Relaxed structures: P6/mmm YSi2(10-11) on I4/mmm Bi2O2Te(101)

5 cells of YSi2(10-11) on 4 of Bi2O2Te(101), with [1-10-1] along [010]; the film is strained by +2.2% and −4.1% in the plane and +0.6% along its normal. The learned potential PET-MAD placed the film on the substrate, for up to three pairs of terminations. DFT then relaxed up to 6 Å on each side of the interface, with the rest of the substrate held and the rest of the film rigid, and the same atoms of each slab alone.

The interface (48 Bi, 48 O, 50 Si, 24 Te and 25 Y atoms), relaxed in r2SCAN+rVV10:
195
Lattice="-7.9593 0 0 0 -13.3053 0 0 0 50.4" pbc="T T F"
Bi -3.989 -11.806 7.567
Bi -0.01 -11.806 7.567
Bi -5.979 -5.154 7.567
Bi -1.999 -5.154 7.567
O -5.971 -10.66 7.823
O -1.991 -10.66 7.823
O -3.981 -4.007 7.823
O -0.001 -4.007 7.823
Te -3.979 -7.37 8.497
Te 0.001 -7.37 8.497
Te -5.969 -0.717 8.497
Te -1.989 -0.717 8.497
O -3.98 -11.046 9.613
O 0 -11.046 9.613
O -5.97 -4.393 9.613
O -1.99 -4.393 9.613
Bi -5.971 -9.888 9.844
Bi -1.991 -9.888 9.844
Bi -3.981 -3.235 9.844
Bi -0.002 -3.235 9.844
Bi -3.98 -12.829 11.164
Bi -0.001 -12.829 11.164
Bi -5.97 -6.176 11.164
Bi -1.99 -6.176 11.164
O -5.968 -11.606 11.472
O -1.988 -11.606 11.472
O -7.958 -4.953 11.472
O -3.978 -4.953 11.472
Te -3.98 -8.544 12.406
Te 0 -8.544 12.406
Te -5.97 -1.891 12.406
Te -1.99 -1.891 12.406
O -3.98 -12.168 13.355
O 0 -12.168 13.355
O -5.97 -5.515 13.355
O -1.99 -5.515 13.355
Bi -5.97 -10.995 13.723
Bi -1.99 -10.995 13.723
Bi -3.98 -4.343 13.723
Bi 0 -4.343 13.723
Bi -5.97 -7.283 14.886
Bi -1.99 -7.283 14.886
Bi -3.98 -0.63 14.886
Bi 0 -0.63 14.886
O -5.97 -12.763 15.254
O -1.99 -12.763 15.254
O -3.98 -6.11 15.254
O 0 -6.11 15.254
Te -3.98 -9.734 16.203
Te 0 -9.734 16.203
Te -5.97 -3.082 16.203
Te -1.99 -3.082 16.203
O -5.97 -6.705 17.153
O -1.99 -6.705 17.153
O -3.98 -0.053 17.153
O 0 -0.053 17.153
Bi -5.97 -12.185 17.52
Bi -1.99 -12.185 17.52
Bi -3.98 -5.533 17.52
Bi 0 -5.533 17.52
Bi -5.97 -8.473 18.684
Bi -1.99 -8.473 18.684
Bi -3.98 -1.821 18.684
Bi 0 -1.821 18.684
O -3.98 -7.301 19.051
O 0 -7.301 19.051
O -5.97 -0.648 19.051
O -1.99 -0.648 19.051
Te -3.98 -10.925 20.001
Te 0 -10.925 20.001
Te -5.97 -4.272 20.001
Te -1.99 -4.272 20.001
O -5.97 -7.896 20.95
O -1.99 -7.896 20.95
O -3.98 -1.243 20.95
O 0 -1.243 20.95
Bi -3.98 -6.723 21.318
Bi 0 -6.723 21.318
Bi -5.97 -0.07 21.318
Bi -1.99 -0.07 21.318
Bi -5.97 -9.664 22.481
Bi -1.99 -9.664 22.481
Bi -3.98 -3.011 22.481
Bi 0 -3.011 22.481
O -3.98 -8.491 22.849
O 0 -8.491 22.849
O -5.97 -1.838 22.849
O -1.99 -1.838 22.849
Te -3.977 -12.132 23.762
Te -0.011 -12.116 23.832
Te -5.961 -5.42 23.825
Te -2.026 -5.408 23.787
O -1.98 -9.035 24.688
O -3.965 -2.399 24.677
O -5.975 -9.023 24.765
O -0.011 -2.335 24.752
Bi -0.034 -7.898 25.044
Bi -1.976 -1.248 25.035
Bi -3.918 -7.943 25.111
Bi -5.968 -1.256 25.076
Bi -3.947 -4.182 26.106
Bi -5.903 -10.726 26.323
Bi -2.009 -10.805 26.362
O -3.916 -9.687 26.492
O -0.048 -9.594 26.513
Bi -7.824 -4.164 26.498
O -5.854 -2.995 26.544
O -2.156 -2.933 26.623
Te -2.06 -6.558 27.525
Te -4.038 -13.15 27.745
Te -6.135 -6.136 28.239
O -6.065 -10.021 28.4
O -0.02 -3.234 28.373
Te -7.824 -13.086 28.459
O -1.769 -10.456 28.581
Bi -7.803 -8.569 28.656
Bi -1.905 -2.194 28.756
Bi -5.826 -2.1 28.976
Bi -3.772 -8.172 29.41
O -3.787 -3.248 29.365
Y -5.813 -11.348 30.037
Si -2.072 -10.705 30.161
Si -0.702 -3.482 31.29
Si -7.05 -8.905 31.432
Si -3.865 -6.268 31.354
Y -3.691 -3.341 31.512
Si -5.181 -0.588 31.506
Si -3.27 -12.129 31.559
Y -6.779 -5.849 31.713
Y -0.406 -0.426 31.7
Si -0.355 -10.863 31.937
Y -1.962 -8.454 32.037
Si -1.707 -5.503 32.017
Si -6.556 -2.74 31.953
Si -4.948 -8.253 32.168
Si -3.119 -0.825 32.909
Si -7.454 -11.99 33.917
Si -5.699 -3.89 33.87
Si -0.939 -6.522 33.997
Si -4.178 -9.303 34.057
Y -0.739 -3.569 34.347
Y -2.4 -11.547 34.388
Y -7.143 -8.895 34.422
Y -3.904 -6.184 34.421
Y -5.656 -0.942 34.441
Si -3.591 -2.992 34.65
Si -5.354 -11.268 34.676
Si -6.818 -5.784 34.723
Si -0.731 -0.598 34.706
Si -2.138 -8.444 34.819
Si -4.517 -12.335 36.563
Si -1.333 -9.674 36.563
Si -6.109 -7.013 36.563
Si -2.925 -4.352 36.563
Si -7.7 -1.691 36.563
Y -7.466 -11.956 36.994
Y -4.282 -9.295 36.994
Y -1.099 -6.634 36.994
Y -5.874 -3.973 36.994
Y -2.691 -1.312 36.994
Si -2.454 -11.579 37.424
Si -7.23 -8.918 37.424
Si -4.046 -6.257 37.424
Si -0.862 -3.596 37.424
Si -5.638 -0.935 37.424
Si -1.537 -12.79 39.193
Si -6.313 -10.129 39.193
Si -3.129 -7.468 39.193
Si -7.905 -4.806 39.193
Si -4.721 -2.145 39.193
Y -4.49 -12.399 39.608
Y -1.307 -9.738 39.608
Y -6.082 -7.077 39.608
Y -2.898 -4.416 39.608
Y -7.674 -1.755 39.608
Si -7.422 -12.057 40.019
Si -4.239 -9.396 40.019
Si -1.055 -6.735 40.019
Si -5.83 -4.074 40.019
Si -2.647 -1.413 40.019
Si -6.59 -13.118 41.978
Si -3.407 -10.457 41.978
Si -0.223 -7.796 41.978
Si -4.999 -5.135 41.978
Si -1.815 -2.474 41.978
Y -1.582 -12.766 42.111
Y -6.357 -10.105 42.111
Y -3.174 -7.444 42.111
Y -7.949 -4.783 42.111
Y -4.766 -2.122 42.111
Si -4.483 -12.42 42.82
Si -1.299 -9.759 42.82
Si -6.075 -7.098 42.82
Si -2.891 -4.437 42.82
Si -7.667 -1.776 42.82

The strained slab of P6/mmm YSi2(10-11) alone (50 Si and 25 Y atoms), relaxed in r2SCAN+rVV10:
75
Lattice="-7.9593 0 0 0 -13.3053 0 0 0 25.6" pbc="T T F"
Si -2.293 -11.444 7.044
Si -7.068 -8.784 7.044
Si -3.885 -6.122 7.044
Si -0.701 -3.461 7.044
Si -5.476 -0.8 7.044
Y -5.186 -11.12 7.689
Y -2.002 -8.459 7.689
Y -6.777 -5.798 7.689
Y -3.594 -3.137 7.689
Y -0.41 -0.476 7.689
Si -0.15 -10.797 7.765
Si -4.926 -8.136 7.765
Si -1.742 -5.475 7.765
Si -6.518 -2.813 7.765
Si -3.334 -0.152 7.765
Si -7.309 -11.82 9.77
Si -4.125 -9.159 9.77
Si -0.941 -6.498 9.77
Si -5.717 -3.837 9.77
Si -2.533 -1.176 9.77
Y -2.272 -11.464 10.188
Y -7.048 -8.803 10.188
Y -3.864 -6.142 10.188
Y -0.68 -3.481 10.188
Y -5.456 -0.82 10.188
Si -5.211 -11.105 10.555
Si -2.027 -8.444 10.555
Si -6.803 -5.783 10.556
Si -3.619 -3.122 10.555
Si -0.436 -0.461 10.555
Si -4.405 -12.301 12.371
Si -1.222 -9.64 12.371
Si -5.997 -6.979 12.371
Si -2.814 -4.318 12.371
Si -7.589 -1.656 12.371
Y -7.355 -11.922 12.801
Y -4.171 -9.261 12.801
Y -0.987 -6.6 12.801
Y -5.763 -3.939 12.801
Y -2.579 -1.278 12.801
Si -2.343 -11.544 13.231
Si -7.118 -8.883 13.231
Si -3.935 -6.222 13.231
Si -0.751 -3.561 13.231
Si -5.527 -0.9 13.231
Si -1.426 -12.755 15
Si -6.201 -10.094 15
Si -3.018 -7.433 15
Si -7.793 -4.772 15
Si -4.609 -2.111 15
Y -4.379 -12.365 15.416
Y -1.195 -9.704 15.416
Y -5.971 -7.043 15.416
Y -2.787 -4.382 15.416
Y -7.563 -1.721 15.416
Si -7.311 -12.023 15.827
Si -4.127 -9.361 15.827
Si -0.944 -6.7 15.827
Si -5.719 -4.039 15.827
Si -2.535 -1.378 15.827
Si -6.479 -13.083 17.785
Si -3.295 -10.422 17.785
Si -0.112 -7.761 17.785
Si -4.887 -5.1 17.785
Si -1.704 -2.439 17.785
Y -1.47 -12.731 17.919
Y -6.246 -10.07 17.919
Y -3.062 -7.409 17.919
Y -7.838 -4.748 17.919
Y -4.654 -2.087 17.919
Si -4.372 -12.385 18.627
Si -1.188 -9.724 18.627
Si -5.963 -7.063 18.627
Si -2.78 -4.402 18.627
Si -7.555 -1.741 18.627
